Relaxed point defects in RbCuPdSe5 (P21/m)

Each is one defect in a periodic cell, named by the atoms that it adds and removes. Nearby atoms may have rearranged, and its site needn't be the most stable one. Unless it was free, the lattice is the bulk crystal's, which may come from another functional.

One interstitial Cu atom (Cu7Pd6Rb6Se30, charge -2, atomic moments summing to 0.7 μB), loosely relaxed in r2SCAN+rVV10:
49
Lattice="6.2611 7.274 0.0358 4.2549 0 8.8177 8.2674 -7.274 -8.7461" pbc="T T T"
Cu 11.979 -1.762 -7.722
Se 13.037 0.154 -6.843
Se 8.924 -1.543 -5.011
Rb 8.832 -5.013 -4.668
Rb 5.668 -1.877 -3.853
Rb 12.16 -1.795 -3.95
Se 11.961 1.828 -3.366
Se 7.947 -0.088 -1.883
Se 8 3.598 -1.862
Se 7.941 -3.58 -1.702
Se 14.231 -0.001 -1.674
Se 13.951 -3.55 -1.544
Se 3.236 -1.83 -1.546
Se 9.558 -1.821 -1.304
Se 4.945 1.737 -1.264
Se 15.745 -1.806 -1.214
Se 11.542 -5.127 -1.055
Se 11.397 1.803 -1.079
Cu 9.149 -5.413 -0.857
Cu 8.943 1.745 -0.827
Pd 12.5 -7.156 -0.06
Pd 6.22 -0.023 -0.07
Pd 6.261 3.563 -0.08
Pd 6.263 -3.62 0.095
Pd 12.595 0.055 0.198
Pd 12.472 -3.447 0.444
Cu 3.656 -1.85 0.754
Cu 9.882 -1.759 1.023
Se 7.397 5.432 0.958
Se 7.407 -1.763 1.251
Se 2.706 1.485 1.296
Se 13.795 -1.661 1.523
Se 9.279 1.795 1.489
Se 15.569 1.797 1.57
Se 4.614 0.044 1.796
Se 4.675 3.566 1.799
Se 10.833 3.599 1.939
Se 10.919 0.092 2.028
Se 10.74 -3.618 2.142
Cu 2.53 -0.05 3.32
Se 7.094 5.662 3.343
Se 6.752 -1.718 3.518
Rb 6.759 1.924 3.931
Rb 13.11 1.929 4.045
Se 3.67 1.168 4.91
Rb 9.875 4.87 5.113
Se 9.885 1.534 5.283
Se 5.525 -0.112 6.553
Cu 6.677 1.623 7.742

One interstitial Pd atom (Cu6Pd7Rb6Se30, charge +2), loosely relaxed in r2SCAN+rVV10:
49
Lattice="6.2611 7.274 0.0358 4.2549 0 8.8177 8.2674 -7.274 -8.7461" pbc="T T T"
Cu 11.808 -1.853 -7.927
Se 12.817 0.04 -6.969
Se 8.704 -1.948 -5.434
Rb 8.805 -5.431 -4.819
Rb 5.642 -1.809 -3.912
Rb 11.567 -1.273 -3.898
Se 12.053 -5.525 -3.643
Se 11.988 1.987 -3.428
Se 14.251 -3.66 -1.923
Se 7.878 -3.578 -1.858
Se 14.1 -0.069 -1.883
Se 7.875 -0.107 -1.825
Se 7.826 3.683 -1.697
Se 15.744 -1.802 -1.463
Se 11.418 -5.516 -1.307
Se 9.473 -1.846 -1.331
Se 3.229 -1.89 -1.244
Se 11.342 1.836 -1.173
Cu 8.979 -5.482 -1.058
Se 5.147 1.792 -1.081
Cu 8.931 1.776 -0.923
Pd 12.507 -3.645 -0.144
Pd 12.495 -0.014 -0.007
Pd 6.281 -0.061 0.075
Pd 12.521 3.6 0.058
Pd 6.268 3.572 0.212
Cu 9.856 -1.852 0.991
Se 13.632 -1.866 1.146
Cu 9.801 5.403 1.123
Se 7.438 -1.904 1.247
Se 15.542 1.814 1.312
Se 9.307 1.775 1.401
Se 7.358 5.444 1.373
Se 3.022 1.724 1.52
Se 10.949 -3.764 1.765
Se 4.671 -0.003 1.948
Se 10.904 0.034 1.895
Se 10.901 3.504 1.935
Se 4.52 3.576 1.99
Se 6.786 -2.052 3.501
Se 6.712 5.443 3.705
Rb 7.202 1.214 3.968
Rb 13.135 1.743 3.983
Pd 5.244 3.601 4.408
Rb 9.963 5.354 4.889
Se 10.072 1.873 5.498
Se 5.947 -0.125 7.028
Cu 6.969 1.76 7.983
Pd 10.508 7.235 8.832

One interstitial Pd atom (Cu6Pd7Rb6Se30, charge +4), loosely relaxed in r2SCAN+rVV10:
49
Lattice="6.2611 7.274 0.0358 4.2549 0 8.8177 8.2674 -7.274 -8.7461" pbc="T T T"
Cu 11.759 -1.856 -7.902
Se 12.867 0.008 -7.014
Se 8.721 -1.833 -5.395
Rb 8.62 -5.162 -4.713
Rb 5.604 -1.88 -3.958
Rb 11.85 -1.842 -3.971
Se 11.936 -5.725 -3.731
Se 11.913 1.776 -3.3
Se 13.989 -0.102 -1.868
Se 14.113 -3.674 -1.834
Se 7.809 -3.584 -1.79
Se 7.858 -0.068 -1.807
Se 8.025 3.692 -1.628
Se 11.292 -5.656 -1.398
Se 15.622 -1.872 -1.43
Se 9.453 -1.841 -1.365
Se 3.363 -1.798 -1.264
Se 5.132 1.802 -1.034
Se 11.324 1.803 -1.043
Cu 15.156 1.751 -0.985
Cu 8.929 1.735 -0.759
Pd 12.4 -3.731 -0.095
Pd 6.265 -0.116 0.056
Pd 12.443 -0.071 0.054
Pd 12.507 3.605 0.147
Pd 6.338 3.611 0.174
Cu 9.938 -1.795 0.945
Cu 3.753 -1.584 1.071
Se 7.52 -1.906 1.226
Se 13.562 -1.933 1.173
Se 15.499 1.72 1.348
Se 7.495 5.587 1.307
Se 2.762 2.1 1.47
Se 9.299 1.81 1.57
Se 10.83 -3.796 1.79
Se 4.574 3.567 1.86
Se 10.927 0.06 2.021
Se 10.854 3.601 1.973
Se 5.139 0.087 2.255
Pd 2.781 0.102 3.023
Se 6.637 -1.416 3.423
Se 7.075 5.919 3.616
Rb 13.141 1.789 4.025
Rb 7.028 2.249 4.07
Rb 10.034 5.1 5.247
Se 10.004 1.695 5.547
Se 5.996 -0.106 6.924
Cu 6.9 1.77 7.982
Pd 4.285 -0.023 8.713

One interstitial Pd atom (Cu6Pd7Rb6Se30, charge -2), relaxed in r2SCAN+rVV10:
49
Lattice="6.2611 7.274 0.0358 4.2549 0 8.8177 8.2674 -7.274 -8.7461" pbc="T T T"
Pd 8.282 -7.219 -8.725
Cu 11.872 -1.78 -7.772
Se 12.895 0.107 -6.837
Se 8.851 -1.616 -5.126
Rb 8.645 -5.085 -4.753
Rb 11.981 -1.956 -3.918
Rb 5.667 -1.881 -3.888
Se 11.901 1.789 -3.342
Se 7.986 -0.054 -1.976
Se 8.112 3.68 -1.832
Se 7.945 -3.587 -1.733
Se 14.054 -3.593 -1.656
Se 14.129 -0.046 -1.738
Se 9.561 -1.818 -1.353
Se 3.317 -1.756 -1.35
Se 15.714 -1.799 -1.289
Se 5.089 1.899 -1.27
Se 11.531 -5.374 -1.221
Se 11.372 1.819 -1.051
Cu 9.135 -5.481 -0.976
Cu 8.893 1.757 -0.776
Pd 6.364 0.127 -0.065
Pd 6.393 3.643 0.026
Pd 6.267 -3.591 0.071
Pd 12.452 -3.586 0.243
Pd 12.53 0.009 0.159
Cu 3.606 -1.751 1.001
Cu 9.861 -1.742 0.98
Se 7.423 -1.723 1.219
Se 7.432 5.498 1.264
Se 13.709 -1.778 1.409
Se 2.995 1.763 1.381
Se 9.258 1.832 1.533
Se 15.485 1.776 1.456
Se 4.781 0.131 1.827
Se 4.692 3.613 1.797
Se 10.723 -3.671 1.959
Se 10.891 0.09 2.033
Se 10.877 3.62 1.954
Pd 2.304 -0.139 2.879
Se 6.804 -1.762 3.505
Se 6.88 5.406 3.681
Rb 13.118 1.905 4.013
Rb 6.716 1.876 4.091
Se 3.393 1.151 4.808
Rb 9.984 5.057 5.14
Se 9.944 1.603 5.257
Se 5.836 -0.103 6.933
Cu 6.894 1.765 7.868

One interstitial Pd atom (Cu6Pd7Rb6Se30, charge -4), loosely relaxed in r2SCAN+rVV10:
49
Lattice="6.2611 7.274 0.0358 4.2549 0 8.8177 8.2674 -7.274 -8.7461" pbc="T T T"
Cu 11.892 -1.819 -7.733
Se 13.079 0.086 -7.057
Se 8.872 -1.627 -5.027
Rb 8.627 -5.11 -4.698
Rb 12.113 -1.905 -4.031
Rb 5.683 -1.941 -3.89
Se 11.833 1.748 -3.364
Se 7.94 -0.044 -1.981
Se 8.247 3.705 -1.833
Se 7.921 -3.576 -1.71
Se 14.156 -0.016 -1.655
Se 14.089 -3.544 -1.617
Se 11.473 -5.13 -1.393
Se 9.558 -1.809 -1.386
Se 3.419 -1.693 -1.363
Se 5.096 1.931 -1.253
Se 15.735 -1.75 -1.214
Se 11.341 1.798 -1.045
Cu 9.129 -5.435 -0.911
Cu 8.865 1.743 -0.742
Pd 6.334 0.139 -0.045
Pd 6.506 3.67 0
Pd 6.219 -3.589 0.084
Pd 12.532 0.026 0.203
Pd 12.48 -3.541 0.267
Cu 9.903 -1.759 0.931
Cu 9.682 5.529 1.051
Se 7.198 5.728 1.135
Se 7.421 -1.733 1.217
Se 2.853 1.572 1.44
Se 13.751 -1.753 1.474
Se 15.502 1.764 1.52
Se 9.196 1.794 1.556
Se 4.741 3.563 1.717
Se 4.734 0.083 1.795
Se 10.761 3.656 1.914
Se 10.737 -3.673 1.979
Se 10.86 0.067 2.072
Pd 2.089 -0.329 2.966
Se 6.86 -1.727 3.518
Rb 6.675 1.88 4.018
Rb 13.058 1.929 3.972
Se 7.128 5.181 4.225
Se 3.308 1.027 4.747
Rb 10.117 5.007 5.219
Se 9.915 1.503 5.253
Se 5.961 -0.07 6.716
Cu 6.882 1.77 7.902
Pd 4.317 0.241 8.494

One interstitial Pd atom (Cu6Pd7Rb6Se30, charge +1, atomic moments summing to 0.8 μB), loosely relaxed in r2SCAN+rVV10:
49
Lattice="6.2611 7.274 0.0358 4.2549 0 8.8177 8.2674 -7.274 -8.7461" pbc="T T T"
Cu 11.839 -1.851 -7.85
Se 12.854 0.054 -6.924
Se 8.718 -1.919 -5.391
Rb 8.835 -5.429 -4.813
Rb 5.645 -1.814 -3.917
Rb 11.609 -1.286 -3.878
Se 12.056 -5.55 -3.587
Se 11.986 1.995 -3.439
Se 7.876 -3.576 -1.856
Se 14.229 -3.619 -1.891
Se 14.138 -0.078 -1.856
Se 7.869 -0.105 -1.83
Se 7.865 3.684 -1.753
Se 15.778 -1.795 -1.38
Se 11.408 -5.51 -1.268
Se 3.233 -1.871 -1.27
Se 9.472 -1.842 -1.326
Se 11.354 1.819 -1.178
Se 5.119 1.786 -1.117
Cu 8.975 -5.469 -1.028
Cu 8.929 1.775 -0.931
Pd 12.531 -3.674 -0.072
Pd 12.509 -0.03 0
Pd 6.267 -0.051 0.065
Pd 6.245 3.596 0.132
Pd 12.515 3.602 0.055
Cu 9.855 -1.859 0.995
Cu 9.793 5.405 1.105
Se 7.428 -1.893 1.247
Se 13.657 -1.866 1.182
Se 15.538 1.797 1.345
Se 7.359 5.433 1.336
Se 2.993 1.721 1.446
Se 9.306 1.768 1.391
Se 10.916 -3.767 1.819
Se 4.639 0.01 1.924
Se 10.907 0.028 1.895
Se 10.892 3.509 1.927
Se 4.547 3.541 1.955
Se 6.789 -2.066 3.507
Se 6.715 5.473 3.656
Rb 7.164 1.217 3.943
Rb 13.128 1.741 3.984
Pd 5.25 3.6 4.406
Rb 9.937 5.353 4.883
Se 10.056 1.843 5.456
Se 5.919 -0.13 6.989
Cu 6.937 1.772 7.917
Pd 10.511 7.235 8.832

One interstitial Pd atom (Cu6Pd7Rb6Se30, charge +3, atomic moments summing to 0.8 μB), relaxed in r2SCAN+rVV10:
49
Lattice="6.2611 7.274 0.0358 4.2549 0 8.8177 8.2674 -7.274 -8.7461" pbc="T T T"
Cu 11.778 -1.824 -7.877
Se 12.892 0.033 -6.984
Se 8.745 -1.8 -5.345
Rb 8.632 -5.161 -4.7
Rb 5.613 -1.87 -3.959
Rb 11.885 -1.847 -3.963
Se 11.924 -5.684 -3.68
Se 11.902 1.789 -3.326
Se 14.013 -0.109 -1.853
Se 14.127 -3.666 -1.796
Se 7.825 -3.602 -1.785
Se 7.859 -0.087 -1.841
Se 8.02 3.678 -1.659
Se 9.459 -1.851 -1.361
Se 15.644 -1.863 -1.4
Se 11.314 -5.597 -1.343
Se 3.352 -1.801 -1.286
Se 5.118 1.78 -1.057
Se 11.331 1.801 -1.061
Cu 15.16 1.739 -0.954
Cu 8.931 1.718 -0.803
Pd 12.422 -3.705 -0.051
Pd 6.273 -0.116 0.046
Pd 12.454 -0.06 0.064
Pd 6.321 3.586 0.146
Pd 12.507 3.604 0.137
Cu 9.94 -1.798 0.947
Cu 3.731 -1.591 1.076
Se 7.517 -1.906 1.22
Se 13.583 -1.904 1.213
Se 7.465 5.52 1.252
Se 15.512 1.736 1.378
Se 9.28 1.802 1.534
Se 2.746 2.094 1.483
Se 10.838 -3.776 1.826
Se 4.57 3.569 1.851
Se 10.913 0.064 2.012
Se 10.834 3.596 1.95
Se 5.112 0.064 2.24
Pd 2.764 0.122 3.001
Se 6.644 -1.444 3.417
Se 7.085 5.872 3.572
Rb 13.122 1.797 4.019
Rb 6.995 2.235 4.065
Rb 10.025 5.118 5.233
Se 9.994 1.7 5.511
Se 5.979 -0.109 6.914
Cu 6.893 1.754 7.995
Pd 4.274 -0.028 8.712

One interstitial Pd atom (Cu6Pd7Rb6Se30, charge -1, atomic moments summing to 0.8 μB), loosely relaxed in r2SCAN+rVV10:
49
Lattice="6.2611 7.274 0.0358 4.2549 0 8.8177 8.2674 -7.274 -8.7461" pbc="T T T"
Cu 11.851 -1.78 -7.818
Se 12.887 0.097 -6.879
Se 8.844 -1.682 -5.208
Rb 8.642 -5.123 -4.755
Rb 5.665 -1.858 -3.917
Rb 11.964 -1.913 -3.926
Se 11.747 -5.921 -3.744
Se 11.893 1.805 -3.349
Se 7.941 -0.058 -1.918
Se 7.896 -3.58 -1.756
Se 14.09 -0.058 -1.788
Se 8.064 3.686 -1.771
Se 14.123 -3.595 -1.744
Se 9.521 -1.824 -1.357
Se 11.429 -5.479 -1.258
Se 3.329 -1.773 -1.3
Se 15.713 -1.784 -1.338
Se 5.089 1.824 -1.211
Se 11.347 1.815 -1.063
Cu 9.032 -5.488 -0.976
Cu 8.902 1.759 -0.781
Pd 6.307 0.027 -0.026
Pd 6.338 3.617 0.033
Pd 12.468 -3.642 0.099
Pd 12.502 -0.014 0.113
Pd 12.514 3.65 0.121
Cu 9.861 -1.769 0.972
Cu 3.63 -1.748 1.052
Se 7.433 -1.789 1.241
Se 13.684 -1.815 1.324
Se 7.424 5.469 1.261
Se 15.487 1.787 1.433
Se 2.986 1.853 1.417
Se 9.277 1.808 1.536
Se 4.658 3.635 1.826
Se 10.784 -3.701 1.884
Se 4.806 0.116 1.953
Se 10.901 0.059 2.012
Se 10.878 3.587 1.979
Pd 2.5 -0.038 2.976
Se 6.796 -1.74 3.51
Se 6.922 5.593 3.619
Rb 13.107 1.869 4.032
Rb 6.792 1.941 4.064
Rb 10.026 5.109 5.145
Se 9.944 1.664 5.32
Se 5.897 -0.103 6.954
Cu 6.907 1.789 7.887
Pd 4.26 0.011 8.808

One interstitial Pd atom (Cu6Pd7Rb6Se30, charge -3, atomic moments summing to 0.7 μB), loosely relaxed in r2SCAN+rVV10:
49
Lattice="6.2611 7.274 0.0358 4.2549 0 8.8177 8.2674 -7.274 -8.7461" pbc="T T T"
Cu 11.909 -1.816 -7.737
Se 12.995 0.111 -6.975
Se 8.846 -1.616 -5.078
Rb 8.637 -5.098 -4.718
Rb 12.014 -1.916 -3.96
Rb 5.683 -1.901 -3.905
Se 11.876 1.763 -3.345
Se 7.966 -0.048 -1.97
Se 8.164 3.692 -1.841
Se 7.929 -3.579 -1.73
Se 14.16 -0.032 -1.669
Se 14.077 -3.572 -1.624
Se 9.56 -1.816 -1.374
Se 3.375 -1.732 -1.418
Se 11.508 -5.237 -1.336
Se 15.739 -1.785 -1.23
Se 5.083 1.891 -1.245
Se 11.363 1.8 -1.043
Cu 9.134 -5.44 -0.94
Cu 8.888 1.757 -0.768
Pd 6.346 0.109 -0.056
Pd 6.423 3.659 -0.001
Pd 6.253 -3.599 0.073
Pd 12.552 0.022 0.199
Pd 12.473 -3.566 0.259
Cu 9.906 -1.753 0.943
Cu 3.493 -1.751 0.973
Se 7.345 5.634 1.131
Se 7.437 -1.741 1.217
Se 2.917 1.63 1.421
Se 13.743 -1.771 1.452
Se 9.233 1.823 1.537
Se 15.502 1.761 1.489
Se 4.755 0.086 1.791
Se 4.745 3.598 1.799
Se 10.821 3.644 1.917
Se 10.735 -3.676 1.969
Se 10.878 0.081 2.055
Pd 2.095 -0.27 2.941
Se 6.846 -1.732 3.505
Rb 13.092 1.926 3.986
Rb 6.693 1.898 4.052
Se 6.966 5.351 4.164
Se 3.334 1.079 4.754
Rb 10.049 5.043 5.161
Se 9.928 1.57 5.273
Se 5.904 -0.091 6.777
Cu 6.863 1.748 7.907
Pd 4.293 0.157 8.622

One interstitial Se atom (Cu6Pd6Rb6Se31, charge +2), loosely relaxed in r2SCAN+rVV10:
49
Lattice="6.2611 7.274 0.0358 4.2549 0 8.8177 8.2674 -7.274 -8.7461" pbc="T T T"
Pd 14.504 -0.031 -8.689
Cu 11.744 -1.755 -7.849
Se 12.853 0.054 -6.858
Se 8.624 -1.896 -5.359
Rb 8.844 -5.361 -4.76
Se 13.525 -3.671 -4.242
Rb 5.603 -1.805 -3.881
Rb 11.481 -1.194 -3.899
Se 12.018 -5.647 -3.436
Se 11.986 2.018 -3.401
Se 14.015 -0.086 -1.871
Se 7.852 -3.591 -1.831
Se 7.878 -0.142 -1.791
Se 7.853 3.693 -1.764
Se 14.228 -3.704 -1.649
Se 15.679 -1.77 -1.374
Se 3.232 -1.856 -1.291
Se 9.475 -1.882 -1.291
Se 11.299 1.846 -1.158
Se 11.302 -5.521 -1.149
Se 5.164 1.759 -1.072
Cu 8.887 1.779 -0.922
Cu 15.093 1.757 -0.874
Pd 12.432 -3.646 0.015
Pd 12.43 0.003 0.027
Pd 6.29 -0.077 0.112
Pd 6.293 3.589 0.137
Pd 12.494 3.592 0.081
Cu 9.844 -1.86 1.029
Cu 9.896 5.44 1.056
Se 13.568 -1.82 1.226
Se 7.427 -1.93 1.278
Se 7.429 5.457 1.305
Se 9.253 1.809 1.401
Se 15.493 1.78 1.437
Se 3.065 1.708 1.543
Se 4.527 3.627 1.842
Se 10.866 -3.761 1.909
Se 10.832 0.062 1.921
Se 4.714 0.005 2.018
Se 10.877 3.51 1.958
Se 6.745 -2.113 3.523
Se 6.717 5.611 3.592
Rb 7.252 1.106 4.004
Rb 13.107 1.724 4.025
Rb 9.887 5.296 4.9
Se 10.08 1.827 5.505
Se 5.881 -0.12 7.007
Cu 7.003 1.664 8.021

One interstitial Se atom (Cu6Pd6Rb6Se31, charge -2), loosely relaxed in r2SCAN+rVV10:
49
Lattice="6.2611 7.274 0.0358 4.2549 0 8.8177 8.2674 -7.274 -8.7461" pbc="T T T"
Cu 11.812 -1.877 -7.863
Se 9.3 -5.251 -7.549
Se 12.765 0.034 -6.933
Se 8.792 -1.862 -5.344
Rb 8.793 -5.459 -4.501
Rb 11.966 -1.819 -3.999
Rb 5.713 -1.748 -3.917
Se 11.954 -5.454 -3.505
Se 11.87 1.82 -3.475
Se 14.1 -3.565 -1.882
Se 7.836 -3.543 -1.893
Se 7.879 -0.045 -1.937
Se 7.934 3.723 -1.869
Se 14.073 -0.084 -1.816
Se 9.524 -1.824 -1.486
Se 3.289 -1.784 -1.392
Se 15.714 -1.813 -1.389
Se 11.215 -5.473 -1.261
Se 11.276 1.811 -1.195
Se 5.09 1.829 -1.015
Cu 8.836 1.813 -0.871
Cu 15.042 1.834 -0.865
Pd 12.223 -3.476 -0.108
Pd 12.456 0.025 0.05
Pd 12.502 3.58 0.017
Pd 6.392 -0.059 0.066
Pd 6.378 3.678 0.078
Cu 9.935 -1.825 0.811
Cu 3.7 -1.756 0.953
Se 7.525 -1.972 1.185
Se 13.592 -1.829 1.188
Se 7.507 5.545 1.231
Se 9.224 1.817 1.435
Se 15.409 1.806 1.459
Se 3.392 1.731 1.729
Se 10.832 0.041 1.924
Se 10.878 3.54 1.901
Se 10.702 -3.7 1.951
Se 4.84 3.751 1.974
Se 5.031 -0.164 2.085
Se 7.04 -2.167 3.479
Se 6.991 5.66 3.528
Rb 13.031 1.69 4.003
Rb 6.896 1.926 4.032
Rb 10.075 5.485 4.9
Se 9.933 1.885 5.483
Se 5.942 -0.043 6.943
Cu 6.873 1.865 8.084
Pd 10.4 7.205 8.739

One interstitial Se atom (Cu6Pd6Rb6Se31, charge +1, atomic moments summing to 0.7 μB), relaxed in r2SCAN+rVV10:
49
Lattice="6.2611 7.274 0.0358 4.2549 0 8.8177 8.2674 -7.274 -8.7461" pbc="T T T"
Pd 14.501 -0.037 -8.696
Cu 11.792 -1.768 -7.76
Se 12.9 0.056 -6.808
Se 8.659 -1.846 -5.259
Rb 8.87 -5.369 -4.76
Rb 5.606 -1.799 -3.885
Rb 11.544 -1.185 -3.813
Se 11.99 2.051 -3.391
Se 11.996 -5.575 -3.345
Se 7.926 3.667 -1.886
Se 7.857 -3.584 -1.817
Se 7.879 -0.144 -1.792
Se 14.084 -0.081 -1.808
Se 14.147 -3.638 -1.555
Se 3.233 -1.839 -1.382
Se 9.476 -1.875 -1.256
Se 15.701 -1.792 -1.279
Se 5.122 1.743 -1.171
Se 11.284 -5.491 -1.065
Se 11.326 1.82 -1.145
Cu 8.9 1.776 -0.933
Cu 15.074 1.793 -0.791
Pd 6.291 3.573 -0.018
Pd 6.257 -0.068 0.08
Pd 12.47 -0.009 0.068
Pd 12.492 3.597 0.085
Pd 12.433 -3.645 0.164
Cu 3.65 -1.865 0.93
Cu 9.827 -1.853 1.066
Se 7.445 5.42 1.202
Se 7.401 -1.902 1.283
Se 13.607 -1.818 1.321
Se 3.032 1.715 1.441
Se 9.25 1.8 1.391
Se 15.493 1.764 1.52
Se 4.588 3.56 1.713
Se 10.842 0.067 1.934
Se 10.797 -3.741 2.03
Se 4.646 -0.001 1.957
Se 10.868 3.511 1.955
Se 6.74 -2.131 3.53
Se 6.745 5.523 3.488
Rb 7.183 1.104 3.954
Rb 13.118 1.723 4.029
Se 5.262 3.618 4.453
Rb 9.863 5.302 4.909
Se 10.063 1.774 5.406
Se 5.835 -0.12 6.953
Cu 6.943 1.695 7.925

One interstitial Se atom (Cu6Pd6Rb6Se31, charge -1, atomic moments summing to 0.7 μB), relaxed in r2SCAN+rVV10:
49
Lattice="6.2611 7.274 0.0358 4.2549 0 8.8177 8.2674 -7.274 -8.7461" pbc="T T T"
Cu 11.824 -1.9 -7.822
Se 9.353 -5.171 -7.536
Se 12.787 0.036 -6.925
Se 8.757 -1.867 -5.338
Rb 8.816 -5.49 -4.498
Rb 11.917 -1.802 -3.994
Rb 5.682 -1.759 -3.921
Se 11.991 -5.449 -3.498
Se 11.899 1.818 -3.457
Se 7.824 -3.55 -1.889
Se 14.074 -3.543 -1.899
Se 7.874 -0.052 -1.926
Se 7.926 3.731 -1.864
Se 14.066 -0.084 -1.81
Se 9.496 -1.83 -1.47
Se 3.277 -1.776 -1.381
Se 11.235 -5.468 -1.268
Se 15.685 -1.831 -1.348
Se 11.275 1.824 -1.189
Se 5.098 1.827 -1.049
Cu 8.837 1.816 -0.884
Cu 15.061 1.829 -0.885
Pd 12.257 -3.488 -0.091
Pd 18.69 -0.04 0.011
Pd 12.496 3.585 0.027
Pd 6.382 -0.061 0.064
Pd 12.453 0.04 0.057
Pd 6.368 3.672 0.075
Cu 9.922 -1.829 0.834
Cu 3.701 -1.757 0.964
Se 7.515 -1.968 1.191
Se 13.595 -1.793 1.213
Se 7.497 5.539 1.224
Se 9.223 1.821 1.424
Se 15.432 1.793 1.437
Se 3.453 1.714 1.622
Se 10.745 -3.718 1.921
Se 10.825 0.049 1.922
Se 10.875 3.535 1.908
Se 4.842 3.699 2.001
Se 5.024 -0.145 2.094
Se 6.974 -2.115 3.472
Se 6.915 5.612 3.502
Rb 13.064 1.698 3.995
Rb 6.943 1.891 4.061
Rb 10.01 5.465 4.914
Se 9.996 1.88 5.472
Se 5.928 -0.046 6.934
Cu 6.861 1.88 8.018

One interstitial Se atom (Cu6Pd6Rb6Se31, charge -3, atomic moments summing to 2.3 μB), loosely relaxed in r2SCAN+rVV10:
49
Lattice="6.2611 7.274 0.0358 4.2549 0 8.8177 8.2674 -7.274 -8.7461" pbc="T T T"
Se 8.997 -4.929 -7.932
Cu 11.741 -1.975 -7.846
Se 12.714 -0.04 -6.961
Se 8.722 -1.97 -5.277
Rb 8.776 -5.674 -4.712
Rb 11.926 -1.756 -3.981
Rb 5.719 -1.609 -3.741
Se 11.965 -5.399 -3.642
Se 11.946 2.122 -3.442
Se 14.468 -3.535 -2.287
Se 8.044 -3.488 -1.833
Se 7.986 -0.006 -1.83
Se 7.952 3.746 -1.782
Se 14.089 -0.084 -1.739
Se 11.217 -5.456 -1.392
Se 3.291 -1.751 -1.37
Se 15.789 -1.764 -1.388
Se 9.927 -1.995 -1.23
Se 5.118 1.841 -1.138
Se 11.392 1.825 -1.138
Cu 15.115 1.816 -0.867
Cu 8.969 1.85 -0.874
Pd 11.838 -3.319 -0.299
Pd 12.493 -7.271 0.013
Pd 6.372 -3.665 0.023
Pd 6.393 -0.004 0.036
Pd 12.436 -0.08 0.075
Pd 6.302 3.692 0.053
Cu 3.643 -1.805 0.977
Cu 9.96 -1.978 1.156
Se 7.554 -1.872 1.229
Se 13.558 -1.903 1.254
Se 7.483 5.515 1.287
Se 3.273 1.64 1.477
Se 15.307 1.692 1.497
Se 9.315 1.832 1.462
Se 4.693 3.564 1.937
Se 10.958 3.558 1.903
Se 4.906 -0.085 1.994
Se 10.885 0.044 2.007
Se 10.407 -3.858 2.492
Se 6.97 -1.929 3.524
Se 6.882 5.26 3.573
Rb 6.935 1.717 3.902
Rb 13.082 1.766 4.104
Rb 10.015 5.484 4.88
Se 9.923 1.97 5.377
Se 5.972 -0.015 6.854
Cu 6.804 1.954 7.958

Rb in place of one Cu atom (Cu5Pd6Rb7Se30, charge +2), loosely relaxed in r2SCAN+rVV10:
48
Lattice="6.2611 7.274 0.0358 4.2549 0 8.8177 8.2674 -7.274 -8.7461" pbc="T T T"
Cu 11.953 -1.841 -8.053
Se 13.212 -0.212 -6.815
Se 12.172 1.788 -6.047
Se 8.883 -1.606 -5.44
Rb 8.99 -5.438 -4.609
Rb 5.575 -1.575 -4.096
Rb 11.864 -2.109 -3.988
Se 12.065 -5.543 -3.279
Se 11.827 1.789 -3.317
Se 7.51 -3.423 -2.079
Se 13.825 -0.173 -2.099
Se 14.188 -3.602 -1.871
Se 7.782 0.001 -1.92
Se 7.908 3.729 -1.885
Se 9.285 -1.881 -1.559
Se 15.648 -1.69 -1.556
Se 3.337 -1.874 -1.437
Se 5.067 1.883 -1.2
Se 11.143 1.814 -1.069
Se 11.494 -5.516 -1.012
Cu 8.72 1.812 -0.781
Pd 5.969 -3.471 -0.101
Pd 12.29 -0.137 -0.121
Pd 0.238 -0.031 0.033
Pd 6.225 0.058 -0.012
Pd 6.306 3.633 -0.012
Pd 12.685 -3.651 0.053
Rb 14.733 1.848 0.239
Cu 9.82 -1.805 0.774
Cu 3.747 -1.833 0.883
Se 7.37 -1.822 1.113
Se 13.778 -1.695 1.117
Se 7.589 5.34 1.218
Se 3.021 1.832 1.418
Se 9.226 1.804 1.508
Se 4.659 3.594 1.816
Se 11.149 -3.472 1.944
Se 10.854 0.03 1.863
Se 4.642 0.096 1.894
Se 10.884 3.534 2.003
Se 6.767 -1.898 3.375
Se 6.916 5.367 3.476
Rb 6.844 1.77 3.983
Rb 13.051 1.853 4.041
Rb 9.987 5.5 4.903
Se 9.945 1.918 5.363
Se 6.006 -0.104 6.926
Cu 6.907 1.825 7.919

Rb in place of one Cu atom (Cu5Pd6Rb7Se30, charge +4), loosely relaxed in r2SCAN+rVV10:
48
Lattice="6.2611 7.274 0.0358 4.2549 0 8.8177 8.2674 -7.274 -8.7461" pbc="T T T"
Se 13.128 -0.41 -6.951
Se 12.097 1.526 -6.149
Se 8.849 -1.593 -5.441
Rb 9.038 -5.314 -4.629
Rb 11.799 -2.163 -3.942
Se 12.07 -5.576 -3.256
Se 12.13 2.414 -3.101
Se 7.16 -3.086 -2.169
Se 13.872 -0.138 -2.101
Se 7.775 3.664 -1.928
Se 14.089 -3.668 -1.824
Se 7.923 -0.139 -1.816
Se 15.568 -1.737 -1.63
Se 3.278 -1.973 -1.422
Se 9.561 -1.772 -1.342
Se 5.067 1.785 -1.225
Se 11.497 -5.592 -1.004
Se 11.093 1.884 -1.035
Cu 8.58 1.843 -0.668
Pd 12.306 -0.086 -0.152
Pd 5.896 -3.36 -0.027
Pd 0.239 -0.102 -0.004
Pd 6.295 0.022 0.004
Pd 6.251 3.527 0.013
Pd 12.595 -3.699 0.121
Rb 14.722 2.124 0.075
Cu 16.054 -2.057 0.663
Cu 3.701 -1.887 0.916
Cu 9.936 -1.912 0.965
Se 13.687 -1.701 1.11
Se 7.406 -1.808 1.238
Se 7.558 5.253 1.2
Se 2.987 1.721 1.365
Se 9.274 1.76 1.567
Se 4.567 3.494 1.806
Se 10.966 0.044 1.876
Se 4.649 0.051 1.869
Se 10.938 3.537 2.106
Se 11.172 -3.614 2.152
Se 6.61 -1.962 3.428
Se 6.642 5.675 3.363
Rb 6.819 1.844 3.974
Rb 13.19 1.821 4.156
Rb 9.613 -1.318 4.607
Rb 9.824 5.53 4.848
Se 9.989 1.968 5.36
Se 5.968 -0.19 6.873
Cu 6.898 1.726 7.851
